Relaxed point defects in ZnHfN2 (Pna21)

Each is one defect in a periodic cell, named by the atoms that it adds and removes. Nearby atoms may have rearranged, and its site needn't be the most stable one. Unless it was free, the lattice is the bulk crystal's, which may come from another functional.

One N vacancy (Hf16N31Zn16, charge +3), loosely relaxed in r2SCAN+rVV10:
63
Lattice="-5.9598 -6.7671 5.2569 5.9598 -6.7671 5.2569 -5.9598 6.7671 5.2569" pbc="T T T"
N 0.377 -2.463 2.048
Hf -0.555 -0.768 2.46
N -0.438 -0.74 4.512
N 2.527 -5.919 4.648
N -3.349 -5.911 4.659
N -0.45 -4.229 4.657
N -3.448 -2.566 4.667
N -3.45 0.848 4.662
Hf 0.562 -5.915 5.214
Hf 3.54 -4.257 5.238
Zn -5.455 -2.488 5.222
Zn 0.482 -2.519 5.186
Zn -2.463 -0.833 5.195
Hf -5.418 0.867 5.219
Hf -2.443 2.504 5.224
Hf -2.395 -4.224 5.264
Zn -5.464 4.224 5.255
N 0.441 -2.56 7.24
N -2.55 -0.887 7.247
N 0.485 -9.328 7.271
N -2.554 -7.649 7.287
N 3.483 -7.644 7.292
N 0.495 -5.977 7.279
N -2.492 -4.205 7.333
N 3.475 -4.243 7.315
N -5.536 -2.523 7.264
N -5.488 0.845 7.28
N -2.551 2.555 7.269
Hf -0.543 -7.657 7.827
Hf -3.581 -2.537 7.845
Hf -3.589 -9.309 7.875
Hf 2.442 -9.309 7.873
Zn 2.464 -5.949 7.893
Zn -0.451 -4.269 7.873
Hf -0.664 -1.036 7.945
Hf -6.514 -0.828 7.858
Zn -3.498 0.82 7.858
Zn -6.464 2.548 7.878
Zn -3.096 -5.932 8.005
Zn -6.633 -3.921 8.024
N -0.467 -10.921 9.918
N -3.473 -9.353 9.918
N -0.499 -7.569 9.877
N -3.513 -5.923 9.933
N -6.379 -4.319 9.937
N -0.477 -4.219 9.91
N -9.442 -2.58 9.906
N -3.448 -2.54 9.893
N -6.438 -0.844 9.916
N -0.458 -0.764 10.029
Zn -2.477 -7.657 10.48
Hf -2.44 -4.224 10.47
Zn -5.429 -2.537 10.492
Zn -8.441 -0.88 10.488
Zn -2.506 -0.835 10.49
Hf -5.411 -5.955 10.651
N -2.514 -7.671 12.52
N -2.493 -4.203 12.517
N -5.524 -6.032 12.828
Hf -3.567 -9.313 13.107
Zn -3.242 -5.944 13.094
Zn -6.597 -4.098 13.09
Hf -5.346 -5.82 14.953

One N vacancy (Hf16N31Zn16, charge -3), loosely relaxed in r2SCAN+rVV10:
63
Lattice="-5.9598 -6.7671 5.2569 5.9598 -6.7671 5.2569 -5.9598 6.7671 5.2569" pbc="T T T"
N 0.406 -2.528 2.076
Hf -0.431 -0.666 2.524
N -3.472 -5.926 4.658
N 2.533 -5.876 4.678
N -0.486 -4.256 4.678
N -3.456 -2.588 4.678
N -0.486 -0.807 4.726
N -3.45 0.855 4.664
Hf -5.502 -6.035 5.185
Hf 0.562 -5.906 5.22
Zn 0.505 -2.532 5.182
Zn -2.477 -0.85 5.205
Hf -2.434 2.56 5.2
Hf -2.454 -4.284 5.265
Hf 3.568 -4.237 5.325
Zn -5.466 -2.604 5.258
Hf -5.388 0.872 5.277
Zn -5.493 4.309 5.285
N 0.442 -2.547 7.24
N 0.538 -9.29 7.301
N -2.346 -7.666 7.299
N 3.494 -7.625 7.308
N 0.5 -5.928 7.27
N -2.531 -4.256 7.31
N -5.524 -2.598 7.3
N -2.6 -0.864 7.263
N -5.482 0.817 7.325
N -2.533 2.594 7.253
N 3.337 -4.129 7.368
Hf -0.574 -0.825 7.617
Hf -3.55 -9.213 7.83
Zn -3.791 -6.101 7.801
Zn -6.372 -4.575 7.781
Hf -6.509 -0.899 7.846
Hf 2.493 -9.293 7.877
Hf -0.461 -7.63 7.912
Zn 2.514 -5.923 7.87
Zn -0.512 -4.231 7.865
Hf -3.565 -2.562 7.856
Zn -3.459 0.873 7.881
Zn -6.473 2.559 7.889
N -0.513 -0.855 9.67
N -0.472 -11.018 9.871
N -3.424 -9.337 9.893
N -0.416 -4.223 9.919
N -6.444 -4.142 9.95
N -3.443 -2.53 9.911
N -6.425 -0.815 9.892
N -0.437 -7.589 9.98
N -3.346 -5.884 9.955
N -9.453 -2.513 9.967
Hf -5.381 -5.851 10.311
Zn -2.475 -7.601 10.495
Hf -2.389 -4.214 10.475
Zn -5.44 -2.517 10.51
Zn -8.436 -0.804 10.537
Zn -2.418 -0.8 10.505
N -5.465 -5.893 12.424
N -2.486 -4.217 12.532
N -2.511 -7.607 12.554
Zn -3.53 -5.909 13.112
Zn -6.455 -4.228 13.091
Hf -3.593 -9.227 13.166

One N vacancy (Hf16N31Zn16, charge -1), loosely relaxed in r2SCAN+rVV10:
63
Lattice="-5.9598 -6.7671 5.2569 5.9598 -6.7671 5.2569 -5.9598 6.7671 5.2569" pbc="T T T"
N 0.449 -2.51 2.032
Hf -0.567 -0.826 2.58
N 2.56 -5.889 4.647
N -0.442 -4.225 4.636
N -0.488 -0.834 4.641
N -3.436 -5.907 4.651
N -3.428 -2.593 4.665
N -3.473 0.822 4.651
Hf 0.571 -5.916 5.136
Hf -5.404 -5.861 5.236
Hf -2.393 -4.251 5.223
Hf 3.565 -4.214 5.241
Zn -5.461 4.211 5.241
Zn 0.498 -2.537 5.251
Zn -2.487 -0.856 5.251
Hf -5.419 0.781 5.286
Hf -2.456 2.488 5.252
Zn -5.414 -2.359 5.445
N 0.472 -9.301 7.235
N 0.477 -5.937 7.19
N -2.544 -7.609 7.258
N 3.422 -7.64 7.28
N -5.503 -5.887 7.288
N -2.505 -4.164 7.283
N 3.454 -4.219 7.296
N 0.48 -2.526 7.308
N -2.518 -0.887 7.302
N -2.516 2.569 7.311
N -5.518 0.804 7.354
Hf -3.664 -2.533 7.714
Hf -0.559 -7.62 7.774
Hf -6.454 -1.007 7.812
Zn -6.485 2.544 7.841
Hf -3.546 -9.278 7.864
Hf 2.411 -9.308 7.867
Zn -3.51 -5.905 7.868
Zn 2.458 -5.933 7.854
Zn -0.471 -4.247 7.863
Zn -6.356 -3.98 7.915
Hf -0.568 -0.88 7.907
Zn -3.484 0.821 7.86
N -0.549 -7.555 9.799
N -3.476 -2.533 9.792
N -3.46 -9.311 9.924
N -3.456 -5.894 9.912
N -0.439 -4.283 9.92
N -9.415 -2.572 9.917
N -6.429 -0.845 9.87
N -0.419 -10.916 9.951
N -6.461 -4.312 10.018
N -0.481 -0.806 9.96
Hf -2.435 -4.206 10.407
Zn -5.455 -2.581 10.411
Zn -2.479 -7.586 10.478
Hf -5.416 -5.943 10.532
Zn -2.508 -0.857 10.481
Zn -8.432 -0.846 10.463
N -2.517 -4.199 12.472
N -2.448 -7.621 12.551
N -5.479 -5.973 12.599
Hf -3.503 -9.297 13.12
Zn -3.448 -5.924 13.118
Zn -6.448 -4.204 13.145

One N vacancy (Hf16N31Zn16, charge +2, atomic moments summing to 0.5 μB), loosely relaxed in r2SCAN+rVV10:
63
Lattice="-5.9598 -6.7671 5.2569 5.9598 -6.7671 5.2569 -5.9598 6.7671 5.2569" pbc="T T T"
N 0.404 -2.437 2.054
Hf -0.532 -0.742 2.565
N -3.453 -2.565 4.643
N -0.448 -0.748 4.621
N -3.364 -5.905 4.656
N 2.527 -5.908 4.652
N -0.461 -4.23 4.651
N -3.448 0.853 4.654
Hf 0.558 -5.914 5.202
Zn -5.451 -2.505 5.23
Zn 0.5 -2.536 5.194
Zn -2.491 -0.837 5.21
Hf -5.409 0.866 5.236
Hf -2.432 2.513 5.205
Hf -2.406 -4.219 5.259
Hf 3.536 -4.247 5.254
Zn -5.474 4.236 5.254
N 0.46 -2.585 7.239
N 0.486 -9.306 7.276
N -2.536 -7.631 7.291
N 3.504 -7.614 7.294
N 0.495 -5.97 7.265
N -2.499 -4.208 7.327
N 3.473 -4.217 7.327
N -5.537 -2.548 7.272
N -2.583 -0.89 7.253
N -5.492 0.839 7.296
N -2.535 2.553 7.251
Hf 2.454 -9.285 7.848
Hf -0.545 -7.638 7.844
Hf -3.567 -9.299 7.85
Zn -3.274 -5.927 7.941
Zn 2.471 -5.937 7.876
Zn -0.464 -4.271 7.874
Zn -6.538 -4.102 7.949
Hf -3.586 -2.545 7.865
Hf -0.65 -1.018 7.852
Hf -6.518 -0.852 7.852
Zn -3.492 0.83 7.865
Zn -6.457 2.567 7.869
N -0.478 -10.931 9.905
N -3.464 -9.349 9.901
N -0.49 -7.57 9.898
N -3.509 -5.924 9.929
N -6.374 -4.312 9.94
N -0.465 -4.232 9.915
N -9.439 -2.566 9.919
N -3.454 -2.546 9.915
N -6.439 -0.844 9.908
N -0.496 -0.835 9.896
Zn -2.481 -7.644 10.475
Hf -2.431 -4.235 10.46
Zn -5.441 -2.54 10.49
Zn -8.437 -0.866 10.495
Zn -2.485 -0.831 10.489
Hf -5.394 -5.925 10.677
N -2.518 -7.651 12.52
N -2.489 -4.195 12.507
N -5.504 -6.01 12.844
Hf -3.557 -9.3 13.121
Zn -3.273 -5.926 13.11
Zn -6.568 -4.111 13.099
Hf -5.379 -5.864 15.053

One N vacancy (Hf16N31Zn16, charge -2, atomic moments summing to 0.7 μB), relaxed in r2SCAN+rVV10:
63
Lattice="-5.9598 -6.7671 5.2569 5.9598 -6.7671 5.2569 -5.9598 6.7671 5.2569" pbc="T T T"
N 0.443 -2.513 2.03
Hf -0.57 -0.827 2.58
N -3.448 -5.9 4.647
N 2.547 -5.89 4.648
N -3.43 -2.581 4.615
N -0.487 -0.832 4.637
N -0.471 -4.204 4.658
N -3.467 0.816 4.654
Hf -5.407 -5.861 5.238
Hf 0.562 -5.885 5.171
Hf -2.43 -4.232 5.244
Hf 3.561 -4.219 5.225
Zn -2.491 -0.871 5.243
Zn -5.454 4.2 5.235
Zn 0.494 -2.529 5.255
Hf -5.419 0.755 5.274
Hf -2.457 2.484 5.256
Zn -5.431 -2.381 5.496
N 0.473 -5.926 7.218
N -2.561 -7.623 7.265
N 3.425 -7.632 7.279
N -5.508 -5.895 7.289
N -2.531 -4.176 7.299
N 3.449 -4.244 7.271
N 0.488 -2.53 7.309
N -2.48 -0.864 7.297
N -5.53 0.84 7.339
N -2.522 2.56 7.313
Hf -0.564 -7.63 7.747
Hf 2.41 -9.316 7.828
Hf -3.658 -2.462 7.785
Hf -3.554 -9.289 7.865
Zn -3.511 -5.903 7.865
Zn 2.457 -5.931 7.856
Zn -0.497 -4.236 7.865
Zn -6.342 -3.957 7.87
Hf -6.399 -0.975 7.874
Hf -0.542 -0.877 7.904
Zn -3.506 0.803 7.859
Zn -6.5 2.546 7.859
N -0.555 -7.568 9.768
N -0.434 -10.946 9.914
N -3.47 -9.314 9.922
N -3.459 -5.91 9.911
N -0.422 -4.294 9.92
N -9.409 -2.579 9.912
N -3.414 -2.538 9.866
N -6.46 -0.788 9.949
N -6.469 -4.31 10.005
N -0.464 -0.81 9.959
Zn -5.442 -2.556 10.331
Hf -2.416 -4.232 10.411
Zn -2.465 -7.598 10.499
Hf -5.418 -5.938 10.519
Zn -8.457 -0.84 10.47
Zn -2.493 -0.84 10.485
N -2.508 -4.215 12.471
N -5.491 -2.539 12.461
N -2.451 -7.648 12.552
N -5.461 -5.974 12.581
Hf -3.485 -9.313 13.108
Zn -3.422 -5.948 13.11
Zn -6.443 -4.212 13.122

One Zn vacancy (Hf16N32Zn15, charge -2), loosely relaxed in r2SCAN+rVV10:
63
Lattice="-5.9598 -6.7671 5.2569 5.9598 -6.7671 5.2569 -5.9598 6.7671 5.2569" pbc="T T T"
N 0.46 -2.524 2.033
Hf -0.565 -0.862 2.609
N -3.442 -5.909 4.628
N -0.424 -4.255 4.648
N -3.256 -2.568 4.627
N -3.421 0.854 4.637
N 2.515 -5.931 4.657
N -0.457 -0.816 4.656
Hf -5.409 -5.907 5.234
Hf 0.558 -5.935 5.222
Hf -2.398 -4.255 5.228
Hf 3.542 -4.25 5.223
Zn 0.503 -2.546 5.224
Zn -2.474 -0.846 5.238
Hf -5.401 0.869 5.221
Hf -2.426 2.529 5.217
Zn -5.453 4.234 5.24
N 0.467 -9.286 7.302
N -2.52 -7.625 7.271
N 3.44 -7.639 7.271
N -5.496 -5.95 7.304
N 0.484 -5.944 7.276
N -2.495 -4.227 7.294
N 3.453 -4.218 7.29
N 0.449 -2.521 7.273
N -2.506 -0.83 7.286
N -5.465 0.831 7.282
N -2.51 2.564 7.265
N -5.499 -2.522 7.419
Hf -3.533 -9.291 7.846
Zn -6.452 -4.197 7.831
Hf -3.55 -2.52 7.806
Hf -6.511 -0.872 7.81
Hf 2.435 -9.312 7.897
Hf -0.558 -7.615 7.899
Zn -3.487 -5.933 7.86
Zn 2.482 -5.942 7.858
Zn -0.498 -4.23 7.864
Hf -0.551 -0.841 7.856
Zn -3.476 0.848 7.87
Zn -6.46 2.532 7.858
N -0.546 -11.161 9.867
N -3.465 -9.323 9.892
N -0.577 -7.428 9.896
N -3.46 -5.899 9.9
N -6.431 -4.23 9.916
N -0.445 -4.206 9.909
N -9.421 -2.555 9.9
N -3.45 -2.559 9.883
N -6.461 -0.814 9.89
N -0.466 -0.843 9.909
Hf -2.421 -4.235 10.445
Zn -2.484 -7.61 10.483
Hf -5.407 -5.891 10.476
Zn -5.456 -2.523 10.489
Zn -2.472 -0.856 10.48
Zn -8.439 -0.831 10.48
N -2.545 -7.643 12.533
N -5.471 -5.941 12.523
N -2.492 -4.217 12.501
Hf -3.545 -9.305 13.101
Zn -3.475 -5.928 13.11
Zn -6.444 -4.202 13.156

One Zn vacancy (Hf16N32Zn15, charge -1, atomic moments summing to 0.7 μB), loosely relaxed in r2SCAN+rVV10:
63
Lattice="-5.9598 -6.7671 5.2569 5.9598 -6.7671 5.2569 -5.9598 6.7671 5.2569" pbc="T T T"
N 0.467 -2.522 2.032
Hf -0.563 -0.867 2.609
N -3.437 -5.916 4.635
N -3.419 0.859 4.637
N 2.513 -5.929 4.657
N -0.416 -4.264 4.651
N -3.28 -2.57 4.674
N -0.452 -0.816 4.658
Hf -5.409 -5.912 5.227
Hf 0.557 -5.949 5.212
Hf -2.388 -4.264 5.226
Hf 3.54 -4.248 5.221
Zn 0.506 -2.548 5.223
Zn -2.469 -0.838 5.233
Hf -5.396 0.882 5.227
Hf -2.423 2.533 5.212
Zn -5.457 4.235 5.24
N 0.467 -9.277 7.289
N -2.499 -7.624 7.276
N 3.437 -7.648 7.275
N -5.483 -5.959 7.299
N 0.477 -5.966 7.269
N -2.474 -4.226 7.293
N 3.44 -4.213 7.291
N 0.449 -2.521 7.274
N -2.508 -0.836 7.284
N -5.473 0.844 7.288
N -2.504 2.561 7.26
N -5.543 -2.58 7.396
Hf -3.526 -9.291 7.844
Zn -6.487 -4.265 7.838
Hf -3.501 -2.533 7.785
Hf -6.558 -0.822 7.778
Hf 2.427 -9.305 7.928
Hf -0.552 -7.623 7.943
Zn -3.476 -5.937 7.863
Zn 2.476 -5.948 7.855
Zn -0.477 -4.24 7.86
Hf -0.548 -0.838 7.853
Zn -3.471 0.854 7.873
Zn -6.465 2.551 7.864
N -3.456 -2.555 9.835
N -6.464 -0.834 9.829
N -0.532 -11.138 9.873
N -3.461 -9.324 9.891
N -3.451 -5.891 9.902
N -6.416 -4.217 9.903
N -0.45 -4.206 9.906
N -9.423 -2.554 9.904
N -0.473 -0.843 9.906
N -0.555 -7.454 9.958
Zn -2.491 -7.608 10.478
Hf -5.4 -5.893 10.475
Hf -2.419 -4.228 10.452
Zn -5.45 -2.519 10.494
Zn -2.479 -0.856 10.483
Zn -8.434 -0.836 10.484
N -2.564 -7.617 12.53
N -5.477 -5.929 12.523
N -2.499 -4.194 12.508
Hf -3.552 -9.296 13.107
Zn -3.489 -5.901 13.118
Zn -6.441 -4.189 13.157

One Hf vacancy (Hf15N32Zn16, charge -4), loosely relaxed in r2SCAN+rVV10:
63
Lattice="-5.9598 -6.7671 5.2569 5.9598 -6.7671 5.2569 -5.9598 6.7671 5.2569" pbc="T T T"
N 0.526 -2.552 2.023
Hf -0.521 -0.821 2.437
N -0.536 -0.907 4.535
N 2.474 -5.948 4.63
N -3.489 -2.539 4.63
N -0.443 -4.231 4.659
N -3.446 0.836 4.654
Hf 0.529 -5.923 5.208
Hf -2.451 -4.26 5.198
Hf 3.546 -4.274 5.239
Zn -5.471 -2.624 5.21
Zn 0.461 -2.519 5.247
Zn -2.447 -0.871 5.221
Hf -2.445 2.527 5.218
Zn -5.464 4.295 5.218
Hf -5.397 0.85 5.254
N 0.475 -9.278 7.27
N -2.485 -7.648 7.297
N 3.4 -7.593 7.273
N 0.465 -5.931 7.269
N -2.484 -4.213 7.291
N 3.464 -4.202 7.326
N -5.485 -2.507 7.273
N 0.439 -2.491 7.298
N -2.5 -0.86 7.276
N -5.504 0.82 7.307
N -2.544 2.536 7.253
Hf 2.428 -9.28 7.844
N -5.44 -5.917 7.835
Zn -3.468 -5.925 7.813
Zn -6.441 -4.223 7.832
Hf -3.522 -2.531 7.837
Hf -3.507 -9.311 7.891
Hf -0.535 -7.628 7.87
Zn 2.471 -5.921 7.867
Zn -0.498 -4.197 7.871
Hf -6.532 -0.869 7.866
Zn -3.478 0.823 7.863
Zn -6.462 2.569 7.883
Hf -0.531 -0.78 7.951
N -0.629 -10.809 9.818
N -9.184 0.858 9.832
N -3.502 -9.343 9.945
N -0.465 -7.56 9.915
N -3.355 -5.922 9.947
N -0.431 -4.266 9.915
N -6.468 -4.192 9.949
N -9.421 -2.56 9.891
N -3.499 -2.596 9.882
N -6.424 -0.86 9.903
N -0.579 -0.935 9.927
Hf -5.413 -5.94 10.202
Zn -2.471 -7.64 10.492
Hf -2.404 -4.235 10.476
Zn -5.464 -2.557 10.498
Zn -8.514 -0.813 10.498
Zn -2.462 -0.845 10.461
N -5.476 -5.943 12.347
N -2.518 -7.647 12.527
N -2.475 -4.169 12.517
Hf -3.548 -9.289 13.101
Zn -3.605 -5.922 13.177
Zn -6.388 -4.319 13.164

One Hf vacancy (Hf15N32Zn16, charge -3, atomic moments summing to 0.7 μB), loosely relaxed in r2SCAN+rVV10:
63
Lattice="-5.9598 -6.7671 5.2569 5.9598 -6.7671 5.2569 -5.9598 6.7671 5.2569" pbc="T T T"
N 0.522 -2.557 2.017
Hf -0.526 -0.82 2.414
N -0.524 -0.912 4.516
N 2.479 -5.936 4.642
N -3.478 -2.526 4.631
N -0.447 -4.235 4.659
N -3.447 0.845 4.669
Hf 0.521 -5.917 5.216
Hf -2.457 -4.252 5.196
Hf 3.532 -4.302 5.235
Zn -5.425 -2.564 5.229
Zn -2.426 -0.861 5.226
Hf -5.406 0.839 5.242
Hf -2.449 2.531 5.25
Zn -5.471 4.305 5.21
Zn 0.454 -2.517 5.253
N 0.466 -9.281 7.28
N -2.505 -7.652 7.298
N 3.393 -7.592 7.273
N 0.462 -5.926 7.277
N -2.49 -4.212 7.288
N 3.46 -4.231 7.279
N -5.497 -2.501 7.278
N 0.449 -2.487 7.305
N -2.493 -0.855 7.286
N -5.496 0.819 7.297
N -2.504 2.545 7.306
Hf 2.434 -9.283 7.844
N -5.453 -5.906 7.824
Zn -3.478 -5.922 7.805
Zn -6.449 -4.215 7.85
Hf -3.52 -2.531 7.837
Hf -3.515 -9.315 7.895
Hf -0.55 -7.622 7.851
Zn 2.463 -5.929 7.88
Zn -0.506 -4.192 7.875
Hf -6.537 -0.856 7.881
Zn -3.48 0.822 7.857
Zn -6.466 2.566 7.878
Hf -0.526 -0.778 7.954
N -0.52 -10.825 9.785
N -9.222 0.87 9.837
N -0.477 -7.596 9.904
N -3.36 -5.938 9.94
N -0.438 -4.266 9.918
N -6.481 -4.187 9.95
N -9.422 -2.569 9.895
N -3.509 -2.597 9.883
N -6.438 -0.848 9.922
N -3.464 -9.389 9.96
N -0.579 -0.889 9.951
Hf -5.418 -5.943 10.184
Zn -2.475 -7.64 10.51
Hf -2.414 -4.242 10.471
Zn -5.471 -2.552 10.5
Zn -2.476 -0.865 10.467
Zn -8.535 -0.806 10.495
N -5.466 -5.948 12.339
N -2.523 -7.654 12.538
N -2.476 -4.171 12.511
Hf -3.542 -9.307 13.104
Zn -6.351 -4.325 13.088
Zn -3.598 -5.919 13.168

One interstitial N atom (Hf16N33Zn16, charge +1), loosely relaxed in r2SCAN+rVV10:
65
Lattice="-5.9598 -6.7671 5.2569 5.9598 -6.7671 5.2569 -5.9598 6.7671 5.2569" pbc="T T T"
N 0.421 -2.474 2.055
Hf -0.589 -0.87 2.765
N -0.461 -4.256 4.645
N -3.48 -2.581 4.619
N -3.452 0.847 4.637
N 2.532 -5.914 4.678
N -0.5 -0.823 4.924
Hf 0.563 -5.917 5.236
Hf -2.425 -4.241 5.202
Hf 3.534 -4.238 5.238
Zn -5.463 -2.554 5.221
Zn 0.541 -2.601 5.22
Zn -2.583 -0.864 5.231
Hf -5.408 0.854 5.223
Hf -2.468 2.517 5.244
Zn -5.518 4.293 5.221
N -5.665 -6.213 6.741
N 0.505 -2.633 7.243
N 0.458 -9.288 7.277
N -2.533 -7.605 7.293
N 3.479 -7.622 7.297
N 0.49 -5.969 7.291
N -2.464 -4.187 7.261
N 3.479 -4.206 7.311
N -5.521 -2.503 7.264
N -2.643 -0.894 7.265
N -5.479 0.848 7.277
N -2.545 2.546 7.284
Hf -0.618 -0.97 7.566
Hf -3.556 -9.288 7.839
Hf 2.425 -9.287 7.832
Hf -0.554 -7.631 7.865
Zn 2.484 -5.934 7.854
N -5.358 -5.759 7.905
Zn -0.464 -4.257 7.883
Hf -3.572 -2.566 7.884
Hf -6.513 -0.821 7.853
Zn -3.495 0.827 7.896
Zn -6.439 2.544 7.865
Zn -3.176 -5.871 7.989
Zn -6.579 -3.962 8.016
N -0.533 -0.913 9.622
N -0.492 -10.967 9.849
N -3.455 -9.336 9.884
N -0.479 -7.597 9.915
N -0.446 -4.233 9.922
N -3.466 -2.559 9.942
N -6.445 -0.815 9.908
N -9.363 0.841 9.858
N -3.394 -5.921 9.985
N -6.441 -4.207 9.995
N -9.449 -2.555 9.961
Zn -2.459 -7.661 10.507
Hf -5.381 -5.877 10.522
Hf -2.394 -4.213 10.51
Zn -5.447 -2.49 10.505
Zn -8.447 -0.84 10.496
Zn -2.405 -0.836 10.46
N -2.51 -7.659 12.541
N -2.475 -4.19 12.555
N -5.474 -5.948 12.652
Zn -3.362 -5.93 13.034
Zn -6.534 -4.158 13.033
Hf -3.542 -9.306 13.157
Hf -5.429 -5.941 15.078

One interstitial N atom (Hf16N33Zn16, charge +3), loosely relaxed in r2SCAN+rVV10:
65
Lattice="-5.9598 -6.7671 5.2569 5.9598 -6.7671 5.2569 -5.9598 6.7671 5.2569" pbc="T T T"
N 0.392 -2.444 2.048
Hf -0.604 -0.855 2.694
N -3.387 -5.935 4.613
N -0.461 -4.247 4.649
N -3.478 -2.583 4.643
N -3.457 0.843 4.645
N 2.518 -5.919 4.679
N -0.479 -0.784 4.742
Hf 0.55 -5.923 5.235
Hf 3.524 -4.251 5.238
Hf -2.411 -4.24 5.222
Zn 0.529 -2.588 5.209
Zn -5.467 -2.542 5.238
Zn -2.581 -0.856 5.226
Hf -5.417 0.853 5.222
Zn -5.505 4.25 5.221
Hf -2.475 2.502 5.258
N -5.387 -5.909 6.585
N 0.465 -2.63 7.227
N 0.475 -9.325 7.284
N -2.526 -7.637 7.304
N 3.488 -7.626 7.286
N 0.488 -5.983 7.296
N -2.488 -4.214 7.284
N 3.46 -4.22 7.31
N -5.542 -2.527 7.279
N -2.637 -0.909 7.25
N -5.486 0.849 7.279
N -2.559 2.534 7.305
N -5.308 -5.637 7.711
Hf -0.661 -1.027 7.682
Hf -3.576 -9.296 7.855
Hf 2.427 -9.285 7.853
Hf -0.536 -7.661 7.857
Zn 2.462 -5.934 7.87
Zn -0.465 -4.277 7.884
Hf -3.589 -2.571 7.875
Hf -6.514 -0.823 7.855
Zn -3.511 0.808 7.898
Zn -6.433 2.539 7.873
Zn -3.015 -5.92 8.075
Zn -6.69 -3.859 8.092
N -0.531 -0.895 9.721
N -0.479 -10.973 9.872
N -3.464 -9.342 9.896
N -0.491 -7.603 9.913
N -0.47 -4.239 9.921
N -3.469 -2.557 9.926
N -6.448 -0.834 9.912
N -3.444 -5.918 10.009
N -6.425 -4.256 10.012
N -9.457 -2.574 9.952
Zn -2.458 -7.678 10.513
Hf -2.414 -4.205 10.517
Zn -5.438 -2.502 10.511
Zn -8.441 -0.875 10.504
Zn -2.46 -0.842 10.451
Hf -5.389 -5.892 10.627
N -2.519 -7.681 12.548
N -2.475 -4.187 12.569
N -5.499 -5.994 12.714
Zn -3.272 -5.935 13.031
Zn -6.581 -4.123 13.031
Hf -3.575 -9.316 13.146
Hf -5.405 -5.921 14.894

One interstitial N atom (Hf16N33Zn16, charge -1), loosely relaxed in r2SCAN+rVV10:
65
Lattice="-5.9598 -6.7671 5.2569 5.9598 -6.7671 5.2569 -5.9598 6.7671 5.2569" pbc="T T T"
N 0.472 -2.521 2.028
Hf -0.588 -0.895 2.642
N -3.441 -5.912 4.621
N -0.426 -4.241 4.641
N -3.478 -2.49 4.598
N 2.549 -5.886 4.675
N -0.472 -0.835 4.7
N -3.408 0.89 4.651
Hf 0.585 -5.88 5.245
Hf -2.445 -4.166 5.215
Hf 3.571 -4.222 5.239
Hf -5.366 0.86 5.234
Hf -2.39 2.546 5.242
Zn -5.427 4.258 5.244
Hf -5.376 -5.913 5.253
Zn 0.521 -2.563 5.267
Zn -5.46 -2.515 5.251
Zn -2.479 -0.82 5.269
N -3.251 -4.388 7.135
N -1.934 -3.614 7.168
N 0.438 -9.282 7.278
N -2.511 -7.637 7.289
N 3.434 -7.612 7.262
N -5.575 -5.994 7.308
N 0.535 -5.94 7.299
N 3.506 -4.193 7.288
N 0.612 -2.469 7.288
N -5.559 -2.44 7.284
N -2.525 -0.742 7.291
N -5.452 0.861 7.28
N -2.47 2.585 7.292
Hf 2.406 -9.269 7.818
Hf -0.549 -7.599 7.844
Hf -0.557 -0.877 7.826
Hf -3.528 -9.296 7.864
Zn 2.535 -5.903 7.868
Zn -6.401 -4.194 7.866
Zn -0.242 -4.19 7.937
Hf -3.549 -2.469 7.851
Hf -6.511 -0.784 7.89
Zn -3.466 0.891 7.886
Zn -6.444 2.554 7.878
Zn -3.611 -6.096 7.951
N -0.424 -11.002 9.925
N -3.425 -9.314 9.913
N -0.471 -7.561 9.889
N -6.391 -4.228 9.917
N -3.445 -2.56 9.924
N -9.382 -2.542 9.938
N -0.462 -0.814 9.884
N -3.423 -5.91 9.958
N -0.417 -4.23 9.961
N -6.422 -0.793 9.952
Zn -2.448 -7.603 10.507
Hf -5.396 -5.91 10.495
Hf -2.397 -4.23 10.494
Zn -5.449 -2.524 10.491
Zn -8.438 -0.796 10.501
Zn -2.447 -0.832 10.475
N -2.488 -7.563 12.535
N -5.494 -5.939 12.537
N -2.492 -4.18 12.542
Hf -3.438 -9.251 13.133
Zn -3.493 -5.903 13.127
Zn -6.441 -4.224 13.139

One interstitial N atom (Hf16N33Zn16, charge -3), loosely relaxed in r2SCAN+rVV10:
65
Lattice="-5.9598 -6.7671 5.2569 5.9598 -6.7671 5.2569 -5.9598 6.7671 5.2569" pbc="T T T"
N 0.506 -2.531 2.054
Hf -0.59 -0.888 2.561
N -3.544 -2.469 4.374
N -0.479 -4.206 4.642
N -0.468 -0.849 4.601
N -3.358 0.842 4.628
N 2.529 -5.873 4.67
Hf -2.554 -4.197 4.941
Hf 0.54 -5.851 5.204
Hf 3.565 -4.215 5.212
Zn -5.419 -2.539 5.246
Zn 0.53 -2.54 5.192
Zn -2.465 -0.907 5.175
Hf -2.424 2.518 5.245
Hf -5.34 -5.864 5.279
Zn -5.405 4.234 5.265
Hf -5.264 0.689 5.371
N -3.174 -4.268 6.788
N 0.699 -2.491 7.181
N -2.576 -0.833 7.195
N 0.296 -9.29 7.315
N -2.553 -7.562 7.27
N 3.413 -7.564 7.252
N -5.548 -5.974 7.337
N 0.497 -5.888 7.261
N 3.498 -4.198 7.258
N -5.56 -2.488 7.315
N -2.497 2.56 7.294
N -5.42 0.771 7.437
Hf 2.353 -9.267 7.568
Hf -3.502 -9.269 7.841
Hf -0.588 -7.561 7.841
Zn -6.442 2.523 7.804
Zn -3.535 -5.866 7.853
Zn 2.496 -5.886 7.863
Zn -6.425 -4.215 7.869
Hf -3.472 -2.556 7.909
Hf -6.521 -0.85 7.942
Zn -3.413 0.833 7.893
Zn -0.206 -4.181 8.015
Hf -0.679 -1.167 7.989
N -1.602 -2.985 8.619
N -9.434 0.803 9.699
N -0.439 -11.013 9.913
N -3.4 -9.292 9.874
N -0.485 -7.595 9.875
N -3.395 -5.812 9.878
N -6.442 -4.284 9.924
N -9.37 -2.538 9.922
N -6.487 -0.778 9.998
N -0.445 -0.765 10.04
N -3.66 -2.524 10.146
N -0.158 -4.387 10.235
Hf -2.264 -4.123 10.323
Zn -2.447 -7.537 10.45
Hf -5.391 -5.947 10.483
Zn -5.598 -2.546 10.53
Zn -8.479 -0.772 10.487
Zn -2.506 -0.845 10.478
N -2.461 -7.566 12.471
N -5.559 -6.063 12.505
N -2.455 -4.163 12.476
Zn -3.54 -5.911 12.952
Hf -3.412 -9.242 13.107
Zn -6.437 -4.327 13.114
